Relaxed point defects in BaSrBi6 (Fm-3m)

Each is one defect in a periodic cell, named by the atoms that it adds and removes. Nearby atoms may have rearranged, and its site needn't be the most stable one. Unless it was free, the lattice is the bulk crystal's, which may come from another functional.

One interstitial H atom (BaBi6HSr), relaxed in r2SCAN+rVV10 with the lattice free:
9
Lattice="-5.1567 0.0767 4.9384 -0.0058 5.2285 5.0125 -0.0779 5.1569 -4.9381" pbc="T T T"
Bi -0.179 7.558 -2.479
Bi -0.206 2.648 -2.325
Bi -2.584 5.026 -2.325
Bi -2.584 2.648 0.053
Bi -2.85 7.616 0.138
Bi -2.831 5.131 2.459
Ba -0.183 5.049 4.905
Sr -5.165 5.301 5.193
H -4.418 6.048 7.469
